Relaxed structures from a DFT study of a free-standing 0.86 nm diameter [110] nanowire of RhSi (P213); 30 atoms per repeat

They can include metastable forms, forms that only their symmetry keeps from distorting, and reference structures, such as a clean host or a free molecule. Many lattices were held, and may come from another functional.

A wire (15 Rh and 15 Si atoms), relaxed in PBEsol:
30
Lattice="6.6266 0 0 0 19.2 0 0 -9.6 16.6277" pbc="T F F"
Si 5.572 4.772 4.589
Rh 3.371 5.809 4.62
Si 1.715 4.166 5.19
Rh 4.033 3.213 5.438
Rh 0.579 6.341 5.405
Si 4.981 7.366 5.428
Rh 1.67 2.352 6.691
Si 6.023 2.953 6.659
Si 2.673 6.557 6.707
Rh 5.044 5.411 6.876
Si 3.309 3.745 7.571
Si 0.013 7.168 7.569
Rh 0.988 4.866 7.664
Rh 4.359 7.969 7.722
Rh 4.157 1.63 7.755
Si 2.242 8.055 8.792
Rh 6.598 2.552 8.936
Si 2.189 1.549 8.997
Rh 3.273 5.67 8.959
Si 5.625 4.774 9.121
Rh 0.707 6.593 9.823
Si 1.596 4.223 9.884
Si 5.051 7.327 9.9
Rh 4.105 3.105 9.979
Rh 1.692 2.294 11.143
Si 6.119 3.108 11.28
Rh 4.893 5.385 11.277
Si 2.678 6.321 11.312
Rh 0.984 4.851 12.047
Si 3.16 3.876 12.083

A wire (15 Rh and 15 Si atoms, spin-polarized), relaxed in r2SCAN:
30
Lattice="6.6266 0 0 0 19.2 0 0 -9.6 16.6277" pbc="T F F"
Si 5.563 4.792 4.578
Rh 3.371 5.826 4.604
Si 1.734 4.169 5.182
Rh 4.052 3.21 5.433
Rh 0.58 6.341 5.382
Si 4.988 7.377 5.437
Rh 1.67 2.347 6.669
Si 6.032 2.945 6.654
Si 2.684 6.557 6.703
Rh 5.046 5.415 6.88
Si 3.314 3.729 7.574
Si 0.027 7.174 7.551
Rh 0.995 4.867 7.66
Rh 4.364 7.988 7.73
Rh 4.142 1.6 7.762
Si 2.207 8.067 8.728
Rh 6.607 2.552 8.93
Si 2.182 1.536 9.006
Rh 3.272 5.674 8.964
Si 5.629 4.784 9.137
Rh 0.707 6.608 9.825
Si 1.584 4.232 9.902
Si 5.058 7.324 9.903
Rh 4.114 3.106 9.988
Rh 1.693 2.287 11.151
Si 6.124 3.094 11.282
Rh 4.88 5.387 11.298
Si 2.661 6.301 11.329
Si 3.151 3.871 12.096
Rh 0.971 4.84 12.077
